Relaxed surfaces of Mg4RhAg3 (Im-3m)

Miller indices refer to the conventional cell with roughly a = 6.5 Å. A slab's termination, or an adsorbate's site, needn't be the most stable one. Unless it was free, the lattice is the bulk crystal's, which may come from another functional.

A (110) slab with Ag6Mg6 beyond the crystal's formula (Ag9Mg10Rh), relaxed in r2SCAN:
20
Lattice="5.6138 0 0 -1.8713 5.2927 0 0 0 23.5673" pbc="T T F"
Mg 2.807 0 7.004
Mg -0.936 2.646 7.004
Ag 0 0 7.23
Ag 1.871 2.646 7.326
Ag 3.736 1.328 9.417
Ag 0.006 3.965 9.417
Mg 0.903 1.277 9.58
Mg 2.84 4.016 9.58
Rh 0 0 11.784
Mg 2.807 0 11.784
Mg -0.936 2.646 11.784
Ag 1.871 2.646 11.784
Mg 0.903 1.277 13.988
Mg 2.84 4.016 13.988
Ag 3.736 1.328 14.15
Ag 0.006 3.965 14.15
Ag 1.871 2.646 16.241
Ag 0 0 16.337
Mg 2.807 0 16.563
Mg -0.936 2.646 16.563

A (110) slab with Ag2Mg2 beyond the crystal's formula (Ag8Mg10Rh2), relaxed in r2SCAN:
20
Lattice="5.6138 0 0 -1.8713 5.2927 0 0 0 23.5673" pbc="T T F"
Ag 3.751 1.317 7.247
Mg 0.959 1.356 7.243
Mg 2.784 3.937 7.243
Ag -0.008 3.975 7.247
Ag 0 0 9.497
Mg 2.807 0 9.492
Mg -0.936 2.646 9.492
Rh 1.871 2.646 9.555
Mg 0.936 1.323 11.784
Ag 3.743 1.323 11.784
Ag 0 3.97 11.784
Mg 2.807 3.97 11.784
Rh 0 0 14.012
Mg 2.807 0 14.075
Mg -0.936 2.646 14.075
Ag 1.871 2.646 14.07
Mg 0.913 1.291 16.324
Ag 3.734 1.329 16.321
Ag 0.008 3.964 16.321
Mg 2.83 4.002 16.324

A (110) slab with Ag6Mg2 beyond the crystal's formula (Ag18Mg18Rh4), relaxed in r2SCAN:
40
Lattice="6.4823 0 0 0 9.1673 0 0 0 23.5673" pbc="T T F"
Ag 0.039 2.258 7.216
Ag 3.246 2.328 7.209
Ag 3.246 6.839 7.209
Ag 0.039 6.91 7.216
Mg 1.746 0 7.251
Ag 4.833 0 7.3
Mg 1.584 4.584 7.256
Mg 4.937 4.584 7.267
Ag 0.057 0 9.504
Mg 1.632 2.313 9.491
Mg 4.862 2.256 9.456
Ag 3.268 4.584 9.502
Mg 1.632 6.854 9.491
Mg 4.862 6.911 9.456
Rh 3.197 0 9.621
Rh 6.48 4.584 9.581
Mg 1.621 0 11.784
Mg 4.862 0 11.784
Ag 3.258 2.29 11.791
Ag 6.466 2.29 11.777
Mg 1.621 4.584 11.784
Mg 4.862 4.584 11.784
Ag 3.258 6.877 11.791
Ag 6.466 6.877 11.777
Rh 0.044 0 13.947
Rh 3.244 4.584 13.986
Ag 3.184 0 14.063
Mg 1.609 2.313 14.077
Mg 4.861 2.256 14.112
Ag 6.455 4.584 14.066
Mg 1.609 6.854 14.077
Mg 4.861 6.911 14.112
Mg 1.495 0 16.317
Ag 4.891 0 16.267
Mg 1.657 4.584 16.311
Mg 4.786 4.584 16.3
Ag 3.202 2.258 16.351
Ag 6.477 2.328 16.359
Ag 6.477 6.839 16.359
Ag 3.202 6.91 16.351

A (110) slab with Ag2Mg4 beyond the crystal's formula (Ag14Mg20Rh4), relaxed in r2SCAN:
38
Lattice="5.6138 0 0 -1.8713 10.5855 0 0 0 23.5673" pbc="T T F"
Mg 0.972 6.628 7.211
Ag 3.78 6.661 7.235
Mg -0.752 9.341 7.248
Mg 4.887 1.309 7.331
Ag -0.152 4.088 7.313
Mg 2.69 4.057 7.295
Ag 2.108 9.189 7.28
Mg 2.858 0.046 9.399
Mg 0.981 2.637 9.451
Ag 3.787 2.709 9.481
Ag 0.058 7.968 9.522
Rh -1.811 10.539 9.488
Rh 1.815 5.312 9.561
Mg 4.639 5.367 9.573
Mg 2.845 7.904 9.555
Ag 1.922 1.3 11.681
Mg 4.719 1.311 11.73
Ag 0 3.97 11.784
Mg 2.807 3.97 11.784
Mg 0.895 6.628 11.837
Mg -0.936 9.262 11.784
Ag 1.871 9.262 11.784
Ag 3.692 6.639 11.886
Mg 2.768 0.035 14.012
Mg 0.975 2.572 13.994
Rh 3.799 2.627 14.007
Ag 3.684 10.557 14.045
Ag 1.827 5.231 14.086
Mg 4.633 5.302 14.117
Rh -0.06 7.985 14.079
Mg 2.756 7.893 14.168
Mg 0.726 6.63 16.237
Ag 1.834 1.278 16.332
Ag 0.152 3.851 16.255
Mg 2.924 3.882 16.273
Mg -1.119 9.183 16.319
Ag 1.635 9.335 16.287
Mg 4.641 1.311 16.356

A (110) slab with Ag2Mg6 beyond the crystal's formula (Ag14Mg22Rh4), relaxed in r2SCAN:
40
Lattice="6.4823 0 0 0 9.1673 0 0 0 23.5673" pbc="T T F"
Mg 0 6.914 6.543
Ag 3.241 6.869 7.042
Mg 1.706 0.07 7.286
Mg 4.776 0.07 7.286
Ag 0 2.28 7.345
Mg 1.589 4.536 7.258
Mg 4.893 4.536 7.258
Ag 3.241 2.326 7.375
Mg 1.604 6.875 9.325
Mg 4.878 6.875 9.325
Ag 3.241 4.6 9.499
Ag 0 9.16 9.489
Rh 3.241 0.007 9.592
Mg 1.613 2.301 9.599
Mg 4.869 2.301 9.599
Rh 0 4.593 9.576
Ag 3.241 6.878 11.643
Ag 0 6.872 11.66
Mg 1.621 0 11.784
Mg 4.862 0 11.784
Mg 1.621 4.584 11.784
Mg 4.862 4.584 11.784
Ag 0 2.289 11.925
Ag 3.241 2.295 11.907
Rh 3.241 4.574 13.992
Mg 1.628 6.867 13.968
Mg 4.854 6.867 13.968
Rh 0 9.161 13.975
Ag 3.241 0.008 14.078
Ag 0 4.567 14.069
Mg 1.637 2.292 14.242
Mg 4.846 2.292 14.242
Ag 0 6.841 16.192
Ag 3.241 6.887 16.223
Mg 1.652 4.631 16.309
Mg 4.83 4.631 16.309
Mg 1.535 9.097 16.282
Mg 4.947 9.097 16.282
Ag 0 2.298 16.525
Mg 3.241 2.254 17.024

A (110) slab with Ag2Mg6 beyond the crystal's formula (Ag14Mg22Rh4), relaxed in r2SCAN:
40
Lattice="5.6138 0 0 -1.8713 10.5855 0 0 0 23.5673" pbc="T T F"
Mg 0.047 3.974 6.568
Ag 1.72 1.406 7.147
Ag 3.865 6.523 7.187
Mg 4.526 1.331 7.258
Mg 1.026 6.699 7.298
Mg -0.903 9.223 7.257
Ag 1.889 9.277 7.266
Mg 2.872 3.917 7.356
Mg 2.75 0.034 9.449
Ag 5.564 0.023 9.475
Mg 0.885 2.675 9.459
Mg -0.872 5.261 9.47
Ag 1.921 5.284 9.546
Mg 2.866 7.918 9.457
Rh 3.722 2.657 9.622
Rh 0.038 7.927 9.558
Mg -0.935 9.267 11.738
Ag 1.869 9.266 11.733
Ag 1.871 1.323 11.784
Mg 4.678 1.323 11.784
Ag 0.003 3.966 11.834
Mg 2.806 3.965 11.829
Mg 0.936 6.616 11.784
Ag 3.743 6.616 11.784
Rh -1.851 10.575 13.945
Rh 1.834 5.305 14.009
Ag -0.05 7.947 14.021
Mg 0.993 2.612 14.118
Ag 3.792 2.623 14.092
Mg 4.619 5.313 14.11
Mg 2.744 7.971 14.097
Mg 0.987 10.557 14.108
Mg -1 9.315 16.212
Mg 4.83 1.316 16.309
Ag -0.017 3.954 16.301
Mg 2.774 4.009 16.31
Mg 0.845 6.533 16.269
Ag 2.023 1.24 16.42
Ag 3.62 6.709 16.381
Mg 1.824 9.258 16.999

A (110) slab with Mg4 beyond the crystal's formula (Ag12Mg20Rh4), relaxed in r2SCAN:
36
Lattice="6.4823 0 0 0 9.1673 0 0 0 23.5673" pbc="T T F"
Ag 0 6.821 7.239
Ag 3.241 6.93 7.239
Mg 1.697 4.628 7.353
Mg 4.785 4.628 7.353
Mg 1.544 9.123 7.353
Mg 4.938 9.123 7.353
Mg 1.621 2.292 9.381
Mg 4.862 2.292 9.381
Rh 0 0.017 9.52
Ag 3.241 0.004 9.521
Ag 0 4.579 9.521
Rh 3.241 4.566 9.52
Mg 1.621 6.875 9.554
Mg 4.862 6.875 9.554
Ag 0 2.285 11.711
Ag 3.241 2.299 11.711
Mg 1.621 0 11.784
Mg 4.862 0 11.784
Mg 1.621 4.584 11.784
Mg 4.862 4.584 11.784
Ag 0 6.869 11.856
Ag 3.241 6.882 11.856
Mg 1.621 2.292 14.013
Mg 4.862 2.292 14.013
Rh 0 4.601 14.047
Ag 3.241 4.588 14.046
Ag 0 9.163 14.046
Rh 3.241 9.15 14.047
Mg 1.621 6.875 14.187
Mg 4.862 6.875 14.187
Mg 1.697 0.044 16.214
Mg 4.785 0.044 16.214
Mg 1.544 4.539 16.214
Mg 4.938 4.539 16.214
Ag 0 2.237 16.328
Ag 3.241 2.347 16.328
